Relaxed structures: P4/mmm NbIr(101) on Cmcm ZrSi2(001)

4 cells of NbIr(101) on 2 of ZrSi2(001), with [12-1] along [100]; the film is strained by +4.0% and −4.2% in the plane and +0.4% along its normal. The learned potential PET-MAD placed the film on the substrate, for up to three pairs of terminations. DFT then relaxed up to 6 Å on each side of the interface, with the rest of the substrate held and the rest of the film rigid, and the same atoms of each slab alone.

The interface (24 Ir, 24 Nb, 28 Si and 14 Zr atoms), relaxed in r2SCAN+rVV10:
90
Lattice="-7.3641 0 0 1.841 -7.4057 0 0 0 38.4" pbc="T T F"
Si -5.519 -0.525 6.709
Si -1.837 -0.525 6.709
Zr -5.522 -5.863 6.951
Zr -1.84 -5.863 6.951
Si -3.679 -3.786 7.018
Si 0.004 -3.786 7.018
Zr -3.681 -1.543 8.63
Zr 0.001 -1.543 8.63
Si -3.681 -6.678 8.705
Si 0.001 -6.678 8.705
Si -5.521 -3.703 8.664
Si -1.839 -3.703 8.664
Zr -5.523 -5.837 10.545
Zr -1.841 -5.837 10.545
Si -5.522 -0.804 10.521
Si -1.84 -0.804 10.521
Si -3.679 -3.694 10.562
Si 0.003 -3.694 10.562
Si -3.682 -6.635 12.357
Si 0 -6.635 12.357
Si -5.523 -3.702 12.357
Si -1.841 -3.702 12.357
Zr -3.682 -1.566 12.357
Zr 0 -1.566 12.357
Zr -5.524 -5.868 14.21
Zr -1.843 -5.861 14.193
Si -3.673 -3.703 14.213
Si 0.001 -3.721 14.196
Si -5.504 -0.771 14.183
Si -1.863 -0.769 14.186
Zr -0.006 -1.568 15.944
Si -3.663 -6.712 16.036
Si -0.015 -6.725 16.053
Si -5.499 -3.69 16.062
Si -1.846 -3.706 16.072
Zr -3.694 -1.538 16.08
Zr -5.494 -5.9 17.72
Zr -1.822 -5.876 17.888
Si -3.642 -3.686 17.912
Si 0.112 -3.555 17.923
Si -1.737 -0.917 17.936
Si -5.664 -0.804 17.961
Nb -3.759 -1.465 19.719
Nb -1.683 -3.221 20.014
Ir -6.422 -2.224 20.001
Ir -1.33 -0.215 20.116
Nb -4.344 -6.939 20.172
Nb 0.445 -4.909 20.161
Ir -4.266 -4.256 20.214
Ir -1.934 -6.102 20.505
Ir -5.76 -6.172 22.348
Ir -3.054 -2.648 22.294
Ir -5.22 -0.674 22.295
Nb -5.679 -3.346 22.433
Nb -0.456 -1.697 22.381
Ir -0.745 -4.489 22.482
Nb -2.612 -0.007 22.497
Nb -3.285 -5.325 22.629
Ir -2.53 -6.77 24.759
Nb 0.002 -5.845 24.758
Ir -4.832 -4.918 24.759
Nb -2.299 -3.994 24.758
Ir 0.231 -3.067 24.759
Nb -4.601 -2.142 24.758
Ir -2.07 -1.215 24.759
Nb -6.902 -0.291 24.758
Ir 0.747 -7.312 27.061
Nb -4.084 -6.387 27.06
Ir -1.554 -5.46 27.061
Nb 0.979 -4.536 27.06
Ir -3.855 -3.609 27.061
Nb -1.323 -2.684 27.06
Ir -6.156 -1.757 27.061
Nb -3.624 -0.833 27.06
Nb -0.899 -6.925 29.266
Nb -3.2 -5.074 29.266
Nb -5.502 -3.222 29.266
Nb -0.439 -1.371 29.266
Ir -5.724 -6.041 29.544
Ir -0.661 -4.19 29.544
Ir -2.962 -2.338 29.544
Ir -5.263 -0.487 29.544
Ir -2.044 -6.018 31.524
Ir -4.346 -4.166 31.524
Ir -6.647 -2.315 31.524
Ir -1.584 -0.463 31.524
Nb -4.567 -6.942 31.746
Nb 0.496 -5.091 31.746
Nb -1.805 -3.239 31.746
Nb -4.107 -1.388 31.746

The strained slab of P4/mmm NbIr(101) alone (24 Ir and 24 Nb atoms), relaxed in r2SCAN+rVV10:
48
Lattice="-7.3641 0 0 1.841 -7.4057 0 0 0 25.6" pbc="T T F"
Nb 0.431 -5.46 6.848
Nb -4.75 -7.207 6.893
Nb -1.778 -3.707 6.891
Nb -4.194 -1.755 6.907
Ir -2.14 -6.456 7.205
Ir -4.367 -4.483 7.216
Ir -6.683 -2.639 7.212
Ir -1.683 -0.907 7.201
Ir -3.023 -2.656 9.146
Ir -5.329 -0.791 9.148
Ir -5.779 -6.322 9.159
Ir -0.71 -4.491 9.156
Nb -0.916 -7.311 9.431
Nb -3.209 -5.466 9.438
Nb -5.535 -3.593 9.442
Nb -0.482 -1.737 9.442
Ir -2.545 -6.856 11.652
Nb -0.012 -5.932 11.651
Ir -4.846 -5.005 11.652
Nb -2.314 -4.08 11.651
Ir 0.217 -3.153 11.652
Nb -4.615 -2.229 11.651
Ir -2.084 -1.302 11.652
Nb -6.916 -0.377 11.651
Ir 0.733 -7.398 13.955
Nb -4.099 -6.474 13.954
Ir -1.568 -5.547 13.955
Nb 0.964 -4.622 13.954
Ir -3.869 -3.695 13.955
Nb -1.337 -2.771 13.954
Ir -6.171 -1.844 13.955
Nb -3.638 -0.919 13.954
Nb -0.913 -7.012 16.16
Nb -3.215 -5.16 16.16
Nb -5.516 -3.309 16.16
Nb -0.453 -1.457 16.16
Ir -5.738 -6.128 16.438
Ir -0.675 -4.276 16.438
Ir -2.976 -2.425 16.438
Ir -5.278 -0.573 16.438
Ir -2.059 -6.104 18.417
Ir -4.36 -4.253 18.417
Ir -6.661 -2.401 18.417
Ir -1.598 -0.55 18.417
Nb -4.581 -7.028 18.639
Nb 0.482 -5.177 18.639
Nb -1.82 -3.326 18.639
Nb -4.121 -1.474 18.639
